Relaxed structures from a DFT study of one CH4 molecule in amorphous silicon oxycarbide with 9% C and no H (modelled as Si42C10O64)

They can include metastable forms, forms that only their symmetry keeps from distorting, and reference structures, such as a clean host or a free molecule. Many lattices were held, and may come from another functional. Learned potentials proposed many of the starting structures, and made any amorphous part.

A cell of the film with one added CH4 (11 C, 4 H, 64 O and 42 Si atoms), relaxed in r2SCAN+rVV10:
121
Lattice="11.4653 -0.0098 0.0348 -0.0104 11.7536 -0.1837 0.0364 -0.1831 11.8966" pbc="T T T"
Si 11.406 8.929 -0.075
Si 1.004 6.322 -0.044
O 1.213 7.93 -0.006
Si 8.266 8.65 0.136
O 3.489 0.666 0.306
Si 5.445 9.522 0.272
Si 2.687 4.011 0.351
O 0.328 10.384 0.443
O 9.395 5.477 0.549
Si 5.711 3.998 0.615
O 1.263 3.391 0.847
Si 8.851 4.009 0.971
C 9.93 8.31 0.976
O 4.051 9.289 1.119
C 7.05 9.553 1.232
C 4.033 3.985 1.613
Si 10.123 6.523 1.559
C 8.011 1.205 1.691
C 0.41 5.937 1.691
C 7.165 4.13 1.799
Si 3.272 0.262 1.873
Si 0.5 10.941 1.937
O 11.303 0.646 2.046
Si 0.303 4.016 2.022
O 4.257 6.838 1.953
Si 7.626 11.221 2.026
C 10.076 3.292 2.142
O 9.213 10.861 2.222
O 2.084 11.032 2.169
O 4.684 11.469 2.224
Si 9.922 1.423 2.385
Si 3.887 8.347 2.433
O 6.934 6.913 2.502
Si 9.769 9.363 2.539
O 2.976 1.609 2.668
Si 7.002 8.507 2.75
Si 7.099 2.525 2.755
Si 4.032 5.457 2.769
O 2.289 8.172 2.882
O 9.491 6.262 3.049
O 11.275 9.834 3.016
Si 4.045 2.744 3.051
Si 6.874 5.422 3.147
Si 1.37 6.78 3.143
O 5.566 2.174 3.202
O 8.521 8.774 3.442
O 0.972 3.613 3.468
O 6.862 11.339 3.501
O 5.358 5.074 3.61
C 5.374 9.009 3.559
Si 5.301 10.842 3.579
Si 9.568 3.194 3.961
C 2.63 5.737 3.993
O 10.012 1.606 4.06
O 7.943 2.959 4.094
O 0.181 6.839 4.293
O 3.398 3.22 4.492
Si 10.221 6.065 4.5
Si 2.026 4.113 4.593
O 7.562 5.486 4.62
O 10.165 4.441 4.819
O 4.312 11.282 4.791
O 4.736 7.032 5.148
H 1.338 1.043 5.276
Si 5.63 8.335 5.258
Si 3.224 6.657 5.481
O 9.475 6.791 5.723
O 7.097 7.843 5.725
Si 7.893 6.442 5.879
O 2.298 7.959 5.899
O 1.285 4.184 6.051
H 0.263 -0.045 6.188
C 0.769 0.922 6.203
H 0.018 1.709 6.268
Si 4.287 10.709 6.313
O 5.126 9.33 6.406
O 3.527 5.822 6.852
O 2.83 10.347 6.919
H 1.443 0.969 7.06
Si 2.133 8.906 7.24
O 5.168 0.022 7.29
O 7.644 5.656 7.253
Si 1.045 4.517 7.626
O 0.613 9.23 7.707
O 1.403 6.061 8.067
O 10.982 4.599 8.214
Si 2.976 6.422 8.263
O 2.984 8.044 8.385
O 2.057 3.549 8.465
O 10.443 7.356 8.528
O 9.63 10.104 8.623
Si 5.943 0.106 8.678
O 6.773 1.488 8.705
Si 10.808 8.931 8.734
Si 7.608 5.402 8.846
O 7.016 10.681 8.792
O 4.722 3.123 8.862
Si 10.576 5.869 9.223
O 7.157 3.927 9.272
Si 3.376 3.829 9.378
O 3.611 5.467 9.398
O 6.515 6.45 9.429
Si 6.148 2.723 9.551
O 9.034 5.566 9.573
Si 8.406 10.581 9.648
O 4.704 0.262 9.737
O 11.235 9.023 10.271
O 0.038 5.852 10.563
O 8.4 9.329 10.67
O 8.447 0.218 10.761
O 3.168 3.155 10.843
Si 6.23 6.648 11.009
O 5.384 8.036 11.165
Si 4.906 0.523 11.326
C 6.054 2.114 11.391
O 5.584 10.824 11.517
O 8.774 2.814 11.569
O 5.692 5.202 11.587
Si 7.869 1.447 11.74
O 7.642 7.024 11.712
O 2.45 5.375 11.767

A cell of the film with one added CH4 (11 C, 4 H, 64 O and 42 Si atoms), relaxed in r2SCAN+rVV10:
121
Lattice="11.471 -0.129 0.153 -0.1281 11.8684 0.2918 0.1527 0.2932 11.757" pbc="T T T"
Si 3.897 5.392 0.28
O 10.334 5.018 0.422
O 3.347 6.889 0.437
O 7.366 7.137 0.366
H 0.111 11.786 0.388
Si 11.14 6.378 0.536
C 11.26 10.615 0.512
H 0.577 10.12 0.795
O 10.104 7.524 1.079
H 10.343 10.503 1.093
Si 3.738 8.252 1.206
O 6.816 0.226 1.365
O 8.407 3.694 1.435
O 0.84 6.318 1.47
O 4.143 4.661 1.72
O 5.285 8.074 1.744
Si 6.768 7.36 1.864
O 2.541 8.276 2.338
Si 8.252 4.659 2.749
Si 1.306 7.218 2.715
Si 9.7 7.346 2.662
C 6.644 5.708 2.787
O 9.485 5.724 2.876
Si 5.09 4.762 3.058
C 8.035 8.032 3.228
Si 6.838 11.726 3.249
O 8.257 10.913 3.389
O 0.025 11.435 3.528
O 5.513 3.312 3.647
C 11.286 7.964 3.554
O 5.625 10.626 3.59
O 1.79 6.052 3.741
O 8.449 3.589 3.951
Si 0.025 9.879 4.037
O 10.286 1.526 4.154
Si 6.853 6.863 4.221
O 4.266 5.49 4.281
Si 8.385 9.541 4.304
Si 0.081 0.697 4.441
C 7.16 1.107 4.473
O 5.622 7.936 4.468
Si 8.819 2.158 4.616
O 4.222 1.334 4.689
O 1.587 1.253 4.756
Si 2.948 6.2 4.848
Si 5.591 9.544 4.835
Si 5.579 2.232 4.864
O 1.452 9.898 4.914
O 3.024 7.801 5.111
C 9.975 9.47 5.225
Si 10.671 7.698 5.34
O 7.115 5.917 5.522
O 9.676 6.424 5.621
Si 2.926 1.254 5.678
C 7.147 9.822 5.711
Si 1.976 8.75 5.933
O 4.43 9.94 5.898
O 9.154 2.556 6.149
Si 7.185 11.639 6.141
O 2.453 5.597 6.273
O 11.117 11.728 6.325
O 5.373 2.985 6.38
Si 8.353 6.114 6.545
C 0.494 7.841 6.493
Si 9.91 10.684 6.616
O 2.865 2.564 6.651
O 8.655 11.7 6.838
O 6.096 0.102 6.85
O 3.242 11.986 7.097
Si 1.268 6.267 7.158
O 8.059 7.563 7.211
Si 7.06 8.801 7.282
O 11.501 5.098 7.378
O 5.513 8.212 7.443
O 2.731 9.004 7.369
Si 4.31 9.322 7.448
Si 4.17 2.905 7.579
Si 8.995 2.954 7.676
C 8.682 4.83 7.851
O 10.09 9.75 7.918
Si 4.615 11.962 8.046
Si 11.006 8.433 8.091
O 7.752 2.076 8.249
Si 10.3 5.525 8.4
O 10.316 2.587 8.588
O 3.562 4.009 8.64
O 1.836 6.66 8.645
O 10.193 7.125 8.637
O 7.349 9.667 8.651
C 4.834 1.589 8.789
C 4.633 10.377 8.983
O 0.547 9.033 9.074
Si 6.508 2.288 9.27
O 6.319 3.924 9.27
Si 7.589 4.948 9.359
O 7.204 6.503 9.562
O 1.192 3.329 9.665
Si 1.482 7.871 9.688
O 10.771 4.866 9.769
Si 6.233 9.93 9.811
Si 11.064 3.273 9.866
Si 2.721 3.734 10.024
O 2.736 8.73 10.146
Si 3.874 1.086 10.351
Si 3.424 10.156 10.431
O 2.738 11.659 10.449
O 5.847 8.503 10.504
O 7.023 1.727 10.72
O 8.339 4.495 10.708
O 0.6 7.207 10.825
O 3.166 2.42 10.866
Si 6.505 7.09 10.885
O 6.732 10.964 10.988
O 2.995 4.941 11.065
H 11.234 10.596 11.238
O 10.326 2.887 11.279
O 5.501 5.907 11.344
O 4.877 0.595 11.529
Si 6.483 0.446 11.571
Si 9.433 4.156 11.84
O 3.874 9.855 11.998

A cell of the film with one added CH4 (11 C, 4 H, 64 O and 42 Si atoms), relaxed in r2SCAN+rVV10:
121
Lattice="11.471 -0.129 0.153 -0.1281 11.8684 0.2918 0.1527 0.2932 11.757" pbc="T T T"
Si 3.903 5.398 0.274
O 10.331 5.031 0.416
O 3.351 6.893 0.433
O 7.373 7.141 0.363
Si 11.142 6.389 0.532
H 1.113 3.613 1.122
O 10.114 7.541 1.078
Si 3.743 8.255 1.204
O 6.815 0.23 1.364
O 8.413 3.699 1.432
O 0.843 6.328 1.464
H 0.514 2.035 1.684
O 4.15 4.666 1.713
O 5.29 8.077 1.741
C 1.189 2.865 1.912
Si 6.773 7.362 1.861
H 2.214 2.498 1.97
O 2.546 8.279 2.337
Si 8.257 4.662 2.746
Si 1.31 7.223 2.712
Si 9.704 7.352 2.66
C 6.648 5.71 2.785
H 0.909 3.339 2.855
O 9.491 5.729 2.87
Si 5.093 4.765 3.053
C 8.038 8.036 3.225
Si 6.837 11.73 3.247
O 8.256 10.917 3.387
O 0.026 11.433 3.517
O 5.511 3.313 3.642
C 11.291 7.968 3.553
O 5.626 10.627 3.587
O 1.792 6.053 3.736
O 8.453 3.592 3.948
Si 0.027 9.881 4.038
O 10.276 1.517 4.155
Si 6.856 6.866 4.218
O 4.268 5.493 4.276
Si 8.386 9.545 4.301
Si 0.083 0.698 4.429
C 7.158 1.11 4.471
O 5.624 7.939 4.465
Si 8.816 2.16 4.615
O 4.221 1.336 4.683
O 1.588 1.248 4.757
Si 2.949 6.202 4.844
Si 5.593 9.546 4.833
Si 5.578 2.234 4.859
O 1.454 9.902 4.914
O 3.025 7.802 5.11
C 9.976 9.472 5.222
Si 10.673 7.701 5.339
O 7.117 5.92 5.519
O 9.679 6.426 5.617
Si 2.927 1.254 5.675
C 7.149 9.825 5.708
Si 1.979 8.753 5.931
O 4.431 9.942 5.896
O 9.152 2.561 6.147
Si 7.187 11.642 6.137
O 2.452 5.598 6.268
O 11.12 11.726 6.314
O 5.373 2.987 6.375
Si 8.355 6.118 6.542
C 0.496 7.845 6.491
O 2.865 2.564 6.647
Si 9.911 10.687 6.611
O 6.1 0.105 6.85
O 8.657 11.705 6.833
O 3.246 11.988 7.095
Si 1.269 6.27 7.154
O 8.061 7.567 7.206
Si 7.062 8.805 7.28
O 11.501 5.102 7.374
O 5.515 8.216 7.442
O 2.733 9.007 7.367
Si 4.312 9.326 7.447
Si 4.17 2.907 7.574
Si 8.996 2.959 7.674
C 8.683 4.835 7.849
O 10.093 9.755 7.914
Si 4.619 11.966 8.044
Si 11.008 8.439 8.09
O 7.755 2.081 8.251
Si 10.302 5.531 8.397
O 10.32 2.592 8.584
O 3.562 4.014 8.632
O 1.84 6.665 8.64
O 10.195 7.131 8.635
O 7.35 9.671 8.649
C 4.835 1.593 8.786
C 4.635 10.382 8.982
O 0.549 9.039 9.074
Si 6.509 2.293 9.269
O 6.321 3.93 9.268
Si 7.59 4.954 9.356
O 7.206 6.51 9.557
O 1.196 3.334 9.666
Si 1.486 7.876 9.682
O 10.775 4.873 9.766
Si 6.236 9.936 9.809
Si 11.067 3.279 9.863
Si 2.726 3.74 10.018
O 2.739 8.735 10.144
Si 3.876 1.089 10.349
Si 3.428 10.161 10.43
O 5.852 8.509 10.505
O 2.736 11.662 10.452
O 7.022 1.734 10.72
O 8.339 4.506 10.706
O 0.604 7.212 10.821
O 3.176 2.429 10.86
Si 6.51 7.095 10.882
O 6.733 10.971 10.985
O 3.004 4.951 11.052
O 10.324 2.895 11.273
O 5.507 5.912 11.341
O 4.877 0.599 11.527
Si 6.483 0.452 11.57
Si 9.435 4.165 11.836
O 3.878 9.858 11.996

A cell of the film with one added CH4 (11 C, 4 H, 64 O and 42 Si atoms), relaxed in r2SCAN+rVV10:
121
Lattice="11.471 -0.129 0.153 -0.1281 11.8684 0.2918 0.1527 0.2932 11.757" pbc="T T T"
Si 3.91 5.402 0.288
O 10.334 5.044 0.426
O 3.36 6.898 0.446
O 7.38 7.147 0.372
Si 11.152 6.397 0.544
O 10.125 7.552 1.088
Si 3.752 8.261 1.215
O 6.828 0.239 1.374
O 8.419 3.71 1.444
O 0.85 6.33 1.477
O 4.157 4.671 1.728
O 5.298 8.085 1.752
Si 6.782 7.372 1.871
O 2.554 8.286 2.345
Si 1.319 7.229 2.723
Si 9.714 7.363 2.671
Si 8.265 4.674 2.758
C 6.657 5.721 2.796
O 9.498 5.74 2.88
Si 5.103 4.773 3.067
C 8.047 8.046 3.236
Si 6.851 11.739 3.257
O 8.27 10.927 3.398
O 0.036 11.443 3.529
C 11.301 7.977 3.564
O 5.639 10.638 3.599
O 5.527 3.324 3.657
O 1.803 6.061 3.747
O 8.466 3.604 3.96
Si 0.038 9.89 4.049
O 10.298 1.536 4.159
Si 6.865 6.877 4.229
O 4.279 5.502 4.289
Si 8.398 9.555 4.311
Si 0.093 0.707 4.442
C 7.174 1.12 4.482
O 5.634 7.949 4.476
Si 8.832 2.171 4.624
O 4.235 1.345 4.696
O 1.6 1.261 4.758
Si 5.604 9.556 4.844
Si 5.591 2.243 4.873
Si 2.96 6.212 4.855
O 1.465 9.911 4.926
O 3.035 7.812 5.117
C 9.987 9.482 5.233
Si 10.683 7.709 5.35
O 7.128 5.931 5.53
O 9.689 6.435 5.628
Si 2.938 1.264 5.683
C 7.16 9.834 5.72
Si 1.989 8.761 5.942
O 4.442 9.951 5.907
Si 7.199 11.652 6.15
O 9.17 2.566 6.158
O 2.465 5.609 6.281
O 11.13 11.738 6.328
O 5.383 2.995 6.389
C 0.506 7.852 6.502
Si 8.366 6.126 6.553
Si 9.923 10.696 6.624
O 2.875 2.572 6.657
O 8.668 11.712 6.849
O 6.108 0.113 6.858
O 3.253 11.996 7.103
O 0.041 5.238 7.232
Si 1.28 6.278 7.166
O 8.075 7.575 7.22
Si 7.075 8.813 7.291
O 2.745 9.011 7.378
O 5.528 8.222 7.451
Si 4.324 9.332 7.456
Si 4.179 2.914 7.587
Si 9.007 2.965 7.684
C 8.694 4.841 7.859
O 10.103 9.761 7.925
Si 11.02 8.446 8.101
Si 4.626 11.972 8.053
O 7.764 2.086 8.256
Si 10.314 5.536 8.41
O 10.326 2.596 8.601
O 3.571 4.019 8.648
O 10.208 7.137 8.648
O 1.848 6.67 8.653
O 7.362 9.678 8.661
C 4.843 1.598 8.796
C 4.645 10.387 8.991
O 0.563 9.048 9.082
Si 6.519 2.296 9.277
O 6.331 3.933 9.277
Si 7.599 4.958 9.366
O 7.214 6.512 9.568
O 1.204 3.334 9.677
Si 1.496 7.883 9.694
O 10.786 4.875 9.778
Si 6.244 9.939 9.82
Si 11.076 3.281 9.879
Si 2.732 3.744 10.033
O 2.752 8.739 10.154
H 9.523 11.792 10.232
Si 3.886 1.095 10.362
Si 3.439 10.165 10.439
O 5.858 8.511 10.511
O 2.746 11.666 10.465
O 7.036 1.734 10.725
O 8.348 4.506 10.714
O 0.612 7.225 10.833
O 3.183 2.432 10.875
Si 6.516 7.098 10.893
H 11.151 11.428 10.871
O 6.733 10.97 11
C 10.078 11.315 11.044
O 3.007 4.951 11.072
H 9.835 10.25 11.072
O 10.338 2.905 11.294
O 5.514 5.915 11.352
O 4.889 0.607 11.539
Si 6.495 0.456 11.58
Si 9.442 4.173 11.848
O 3.888 9.864 12.006
H 9.812 11.781 11.996

A cell of the film with one added CH4 (11 C, 4 H, 64 O and 42 Si atoms), relaxed in r2SCAN+rVV10:
121
Lattice="11.471 -0.129 0.153 -0.1281 11.8684 0.2918 0.1527 0.2932 11.757" pbc="T T T"
Si 3.891 5.403 0.276
O 10.331 5.034 0.417
O 3.343 6.9 0.432
O 7.364 7.143 0.361
Si 11.143 6.391 0.535
H 2.266 0.236 1.009
O 10.113 7.543 1.078
Si 3.734 8.263 1.203
O 6.811 0.226 1.355
O 8.412 3.701 1.429
O 0.839 6.326 1.472
H 3.548 1.301 1.654
O 4.135 4.671 1.716
O 5.281 8.083 1.739
C 2.618 0.783 1.884
Si 6.764 7.367 1.859
H 1.864 1.519 2.167
O 2.538 8.286 2.336
H 2.783 0.083 2.702
Si 8.249 4.666 2.742
Si 1.304 7.229 2.716
Si 9.698 7.356 2.659
C 6.638 5.713 2.781
O 9.481 5.733 2.868
Si 5.083 4.768 3.052
C 8.03 8.038 3.223
Si 6.831 11.731 3.24
O 8.249 10.918 3.386
O -0.003 11.439 3.543
O 5.499 3.314 3.637
C 11.282 7.973 3.556
O 5.616 10.632 3.583
O 1.786 6.062 3.742
O 8.442 3.598 3.945
Si 0.013 9.885 4.048
O 10.278 1.535 4.155
Si 6.848 6.867 4.216
O 4.263 5.498 4.277
Si 8.377 9.545 4.3
Si 0.065 0.703 4.455
C 7.151 1.114 4.465
O 5.616 7.941 4.462
Si 8.81 2.167 4.612
O 4.208 1.347 4.703
O 1.56 1.27 4.8
Si 2.946 6.21 4.847
Si 5.583 9.549 4.829
Si 5.569 2.241 4.861
O 1.446 9.909 4.917
O 3.019 7.811 5.111
C 9.962 9.469 5.231
Si 10.665 7.701 5.342
O 7.113 5.919 5.515
O 9.675 6.423 5.617
Si 2.913 1.268 5.696
C 7.139 9.826 5.704
Si 1.972 8.76 5.934
O 4.424 9.948 5.894
O 9.151 2.566 6.144
Si 7.177 11.644 6.13
O 2.453 5.607 6.272
O 11.099 11.726 6.335
O 5.375 3.006 6.371
Si 8.35 6.115 6.54
C 0.49 7.849 6.494
Si 9.894 10.682 6.622
O 2.866 2.58 6.664
O 6.087 0.109 6.837
O 8.641 11.703 6.836
O 3.232 11.994 7.106
Si 1.267 6.276 7.156
O 8.053 7.564 7.202
Si 7.054 8.803 7.273
O 11.501 5.106 7.373
O 5.505 8.217 7.437
O 2.727 9.016 7.369
Si 4.307 9.333 7.446
Si 4.179 2.924 7.575
Si 8.998 2.961 7.672
C 8.683 4.835 7.848
O 10.079 9.752 7.923
Si 4.614 11.972 8.04
Si 11.001 8.44 8.095
O 7.755 2.081 8.239
Si 10.301 5.531 8.397
O 10.32 2.595 8.585
O 3.575 4.033 8.636
O 1.837 6.67 8.642
O 10.189 7.13 8.638
O 7.348 9.666 8.64
C 4.841 1.602 8.773
C 4.638 10.388 8.981
O 0.542 9.041 9.077
Si 6.515 2.292 9.263
O 6.325 3.927 9.27
Si 7.591 4.953 9.356
O 7.202 6.507 9.559
O 1.203 3.333 9.659
Si 1.485 7.882 9.685
O 10.78 4.874 9.765
Si 6.24 9.933 9.804
Si 11.074 3.281 9.861
Si 2.731 3.748 10.015
O 2.739 8.744 10.138
Si 3.883 1.094 10.329
Si 3.427 10.17 10.425
O 2.734 11.671 10.438
O 5.845 8.508 10.498
O 7.044 1.727 10.708
O 8.345 4.502 10.703
O 3.196 2.438 10.848
O 0.609 7.217 10.827
Si 6.501 7.095 10.881
O 6.764 10.956 10.979
O 2.988 4.953 11.061
O 10.337 2.899 11.277
O 5.496 5.913 11.341
O 4.903 0.573 11.473
Si 6.505 0.44 11.551
Si 9.439 4.165 11.835
O 3.869 9.866 11.996

A cell of the film with one added CH4 (11 C, 4 H, 64 O and 42 Si atoms), relaxed in r2SCAN+rVV10:
121
Lattice="11.471 -0.129 0.153 -0.1281 11.8684 0.2918 0.1527 0.2932 11.757" pbc="T T T"
O 10.405 5.117 0.289
O 3.431 6.973 0.308
Si 11.223 6.47 0.407
O 10.196 7.626 0.951
Si 3.822 8.336 1.078
O 6.898 0.314 1.237
O 8.49 3.783 1.306
O 0.921 6.404 1.341
O 4.227 4.745 1.59
O 5.368 8.159 1.615
Si 6.853 7.448 1.734
O 2.624 8.36 2.208
Si 9.784 7.438 2.533
Si 8.336 4.748 2.62
Si 1.389 7.304 2.586
C 6.727 5.795 2.658
O 9.568 5.815 2.742
Si 5.173 4.848 2.929
C 8.118 8.121 3.098
Si 6.92 11.814 3.12
O 8.34 11.002 3.262
C 11.371 8.051 3.426
O 0.105 11.517 3.39
O 5.597 3.399 3.519
O 5.708 10.713 3.462
O 1.873 6.136 3.611
O 8.536 3.679 3.822
Si 0.107 9.965 3.91
O 10.368 1.611 4.021
Si 6.935 6.951 4.092
O 4.349 5.577 4.151
Si 8.467 9.629 4.174
Si 0.163 0.781 4.304
C 7.243 1.195 4.345
O 5.704 8.024 4.339
Si 8.903 2.246 4.486
O 1.67 1.336 4.62
O 4.305 1.42 4.558
Si 5.661 2.318 4.736
Si 3.03 6.287 4.718
Si 5.674 9.631 4.707
O 1.534 9.986 4.787
O 3.105 7.888 4.98
C 10.057 9.556 5.095
Si 10.753 7.784 5.212
O 7.197 6.005 5.393
Si 3.007 1.339 5.545
O 9.758 6.51 5.491
C 7.23 9.909 5.582
Si 2.058 8.836 5.804
O 4.512 10.026 5.769
O 9.24 2.642 6.019
Si 7.269 11.726 6.012
O 2.536 5.684 6.143
O 11.199 11.813 6.19
O 5.454 3.071 6.251
Si 8.435 6.201 6.416
C 0.576 7.927 6.364
O 2.945 2.648 6.519
Si 9.992 10.77 6.486
O 3.452 0.203 6.673
O 6.178 0.187 6.721
O 8.738 11.788 6.71
Si 1.35 6.353 7.028
O 0.112 5.314 7.095
O 8.143 7.65 7.083
Si 7.144 8.889 7.154
O 2.814 9.087 7.24
O 5.596 8.298 7.314
Si 4.393 9.408 7.319
Si 4.249 2.989 7.449
Si 9.077 3.04 7.546
Si 4.824 0.179 7.624
C 8.764 4.916 7.721
O 10.172 9.837 7.787
Si 11.088 8.521 7.964
O 7.833 2.161 8.117
Si 10.383 5.611 8.272
O 10.395 2.671 8.463
O 3.642 4.095 8.509
O 1.919 6.746 8.515
O 10.276 7.211 8.51
O 7.431 9.754 8.523
C 4.913 1.673 8.659
O 0.63 9.121 8.946
C 4.714 10.463 8.854
Si 6.589 2.371 9.139
O 6.402 4.008 9.14
Si 7.67 5.032 9.229
O 7.286 6.587 9.432
O 1.275 3.413 9.537
O 10.855 4.951 9.64
Si 1.565 7.958 9.556
Si 11.146 3.356 9.74
Si 6.314 10.014 9.683
Si 2.803 3.82 9.894
O 2.819 8.816 10.018
Si 3.956 1.171 10.224
H 9.617 11.926 10.178
Si 3.508 10.242 10.303
O 2.815 11.743 10.329
O 5.928 8.586 10.372
O 7.108 1.808 10.587
O 8.419 4.579 10.578
O 3.252 2.508 10.736
O 0.684 7.296 10.696
Si 6.588 7.174 10.756
O 3.079 5.027 10.934
O 6.805 11.045 10.863
H 11.227 11.571 10.861
H 9.922 10.365 10.982
C 10.151 11.433 10.994
O 10.41 2.979 11.155
O 5.586 5.991 11.216
Si 6.567 0.53 11.442
O 4.96 0.683 11.4
Si 9.514 4.247 11.711
Si 4.134 5.77 11.908
O 3.959 9.939 11.869
H 9.847 11.87 11.949
O 7.604 7.517 11.992

A cell of the film with one added CH4 (11 C, 4 H, 64 O and 42 Si atoms), relaxed in r2SCAN+rVV10:
121
Lattice="11.471 -0.129 0.153 -0.1281 11.8684 0.2918 0.1527 0.2932 11.757" pbc="T T T"
O 3.782 9.488 0.349
Si 3.913 5.312 0.412
O 7.389 7.041 0.49
O 10.374 4.904 0.56
O 3.369 6.812 0.57
Si 11.164 6.276 0.663
O 10.125 7.42 1.206
Si 3.772 8.184 1.319
O 6.814 0.129 1.493
O 8.43 3.595 1.553
O 0.871 6.242 1.592
O 4.153 4.585 1.856
O 5.309 7.981 1.874
Si 6.791 7.26 1.989
O 2.55 8.262 2.421
Si 1.351 7.171 2.812
Si 9.721 7.24 2.791
Si 8.272 4.55 2.872
C 6.667 5.604 2.909
O 9.504 5.617 3.007
Si 5.11 4.668 3.189
C 8.055 7.926 3.356
Si 6.834 11.618 3.373
O 8.252 10.806 3.51
H 0.328 3.433 3.643
O 0.035 11.318 3.628
C 11.311 7.864 3.679
O 5.625 10.513 3.712
O 5.513 3.207 3.765
O 1.935 6.04 3.805
O 8.464 3.465 4.063
Si 0.037 9.774 4.159
O 10.213 1.309 4.272
Si 6.874 6.758 4.346
O 4.33 5.402 4.441
Si 8.394 9.439 4.427
Si 0.072 0.564 4.556
C 7.142 0.996 4.594
O 5.642 7.83 4.598
Si 8.793 2.026 4.735
C 0.384 3.844 4.653
O 4.213 1.23 4.806
H 11.406 4.704 4.801
O 1.588 1.104 4.872
Si 5.57 2.125 4.981
H 1.42 3.895 4.969
Si 3.023 6.162 4.974
Si 5.601 9.439 4.963
O 1.462 9.811 5.038
O 3.074 7.758 5.257
C 9.985 9.37 5.346
H 11.319 3.101 5.524
Si 10.692 7.606 5.47
O 7.142 5.809 5.643
Si 2.921 1.142 5.799
O 9.698 6.334 5.756
C 7.157 9.719 5.836
O 4.452 9.857 6.032
Si 1.994 8.68 6.068
O 9.127 2.439 6.269
Si 7.187 11.536 6.265
O 2.494 5.556 6.391
O 5.367 2.881 6.496
O 11.128 11.61 6.453
C 0.515 7.76 6.623
Si 8.37 6.018 6.673
Si 9.911 10.579 6.74
O 2.857 2.459 6.769
O 8.659 11.6 6.957
O 3.254 11.89 7.228
Si 1.303 6.197 7.288
O 8.063 7.463 7.338
O 5.983 11.877 7.278
O 0.075 5.147 7.373
Si 7.067 8.704 7.41
O 2.738 8.943 7.508
O 5.517 8.119 7.575
Si 4.323 9.239 7.58
Si 4.165 2.807 7.695
Si 9.002 2.856 7.795
C 8.705 4.734 7.974
O 10.087 9.648 8.043
Si 11.016 8.343 8.222
Si 4.627 11.873 8.176
O 7.766 1.985 8.391
Si 10.325 5.432 8.526
O 10.339 2.497 8.693
O 3.565 3.92 8.753
O 1.873 6.592 8.773
O 10.206 7.031 8.761
O 7.358 9.574 8.775
C 4.84 1.504 8.913
C 4.648 10.29 9.114
O 0.55 8.947 9.209
Si 6.514 2.203 9.4
O 6.335 3.84 9.396
Si 7.609 4.858 9.484
O 7.22 6.411 9.685
O 1.208 3.242 9.789
Si 1.494 7.791 9.82
O 10.781 4.77 9.899
Si 6.247 9.841 9.94
Si 11.079 3.176 9.981
Si 2.736 3.655 10.147
O 2.734 8.66 10.296
Si 3.882 1.005 10.478
O 5.869 8.411 10.63
Si 3.442 10.08 10.554
O 2.744 11.577 10.579
O 8.358 4.415 10.836
O 7.025 1.645 10.853
O 0.611 7.106 10.944
O 3.185 2.345 10.992
Si 6.524 6.997 11.011
O 6.743 10.881 11.111
O 3.014 4.863 11.187
O 10.334 2.784 11.389
O 5.518 5.819 11.475
Si 6.488 0.359 11.698
O 4.883 0.512 11.654
Si 9.456 4.06 11.96

A cell of the film with one added CH4 (11 C, 4 H, 64 O and 42 Si atoms), relaxed in r2SCAN+rVV10:
121
Lattice="11.7218 -0.2661 -0.0354 -0.2665 11.6506 -0.3247 -0.0356 -0.3248 11.7668" pbc="T T T"
Si 9.348 10.251 -0.111
O 9.818 6.56 0.359
H 4.612 10.171 0.453
O 7.284 6.333 0.944
Si 1.511 8.661 0.964
Si 8.945 3.248 1.13
O 10.124 2.13 1.207
O 1.449 10.213 1.393
Si 6.432 1.598 1.508
O 2.932 8.039 1.518
O 9.26 10.098 1.506
Si 1.707 0.153 1.554
Si 8.806 6.286 1.628
O 7.566 2.693 1.75
O 0.25 7.961 1.702
O 6.964 0.191 2.086
O 0.364 0.855 2.108
O 2.904 0.837 2.333
Si 11.141 1.813 2.403
O 5.145 2.039 2.372
C 9.214 4.608 2.429
O 0.097 3.538 2.805
C 9.249 7.555 2.902
Si 8.685 9.426 2.879
Si 11.126 7.443 3.03
O 7.051 9.686 2.997
Si 3.318 8.028 3.097
Si 6.265 11.111 3.147
O 4.639 11.343 3.25
Si 4.153 1.127 3.279
Si 10.88 4.463 3.414
O 11.546 5.932 3.529
O 10.146 1.362 3.592
O 4.796 8.449 3.617
O 2.956 6.596 3.756
O 2.427 9.162 3.757
O 6.849 7.053 3.907
O 9.238 10.295 4.145
Si 8.486 4.007 4.179
O -0.132 8.799 4.163
O 1.121 11.227 4.285
O 7.629 2.634 4.355
Si 8.379 6.861 4.445
O 3.725 1.991 4.593
Si 1.177 9.632 4.592
Si 5.717 7.806 4.788
O 7.015 0.163 4.857
C 10.175 3.771 4.995
Si 10.451 1.986 5.067
O 0.299 1.882 5.347
O 2.828 4.535 5.265
Si 3.123 6.132 5.313
O 5.337 3.939 5.351
Si 7.59 1.504 5.54
C 8.015 5.295 5.489
O 8.992 7.942 5.474
Si 3.848 3.293 5.56
Si 9.395 10.921 5.64
Si 0.759 0.415 5.826
C 4.855 6.633 5.898
O 6.542 8.745 5.88
O 10.975 10.88 5.994
Si 6.095 5.198 6.091
C 9.274 1.072 6.167
O 1.448 9.467 6.166
O 2.056 6.934 6.284
Si 9.564 4.551 6.571
Si 8.027 8.593 6.588
O 6.673 2.103 6.747
O 8.597 10.081 6.804
O 1.726 0.611 7.086
O 3.536 2.887 7.099
Si 2.027 8.347 7.149
O 10.859 5.263 7.363
O 3.598 8.662 7.513
Si 4.593 7.383 7.593
O 8.226 7.485 7.773
Si 9.683 1.661 7.872
C 6.254 4.881 7.932
Si 7.035 3.159 7.952
C 8.892 3.386 7.964
O 1.343 4.092 8.036
O 11.319 1.586 8.067
Si 2.683 3.249 8.442
O 3.775 6.238 8.434
Si 0.975 1.026 8.461
O 5.946 7.57 8.488
O 1.119 8.429 8.479
Si 0.145 5.021 8.615
Si 7.204 6.454 8.552
O 0.428 11.336 9.003
O 9.077 0.771 9.098
Si 4.757 5.16 9.148
O 2.067 1.961 9.208
O 6.464 2.401 9.28
O 1.002 6.106 9.44
O 3.766 3.919 9.461
Si 9.202 4.06 9.708
O 10.839 4.19 9.736
Si 0.616 7.623 9.788
O 10.721 7.371 9.901
C 8.183 5.782 10.014
O 5.389 5.891 10.498
Si 9.457 1.009 10.681
Si 9.382 7.036 10.747
H 5.559 10.037 10.745
H 3.836 10.48 10.719
O 11.082 0.953 10.816
Si 6.859 2.503 10.838
H 4.314 8.76 10.836
Si 0.289 -0.11 10.878
C 8.706 2.729 11.012
O 1.357 8.132 11.133
O 8.721 8.518 11.054
C 4.569 9.781 11.128
O 10.875 10.054 11.163
Si 6.77 5.425 11.257
O 8.873 -0.34 11.457
O 6.332 3.881 11.502
O 1.647 0.117 11.724
O 6.185 1.269 11.658
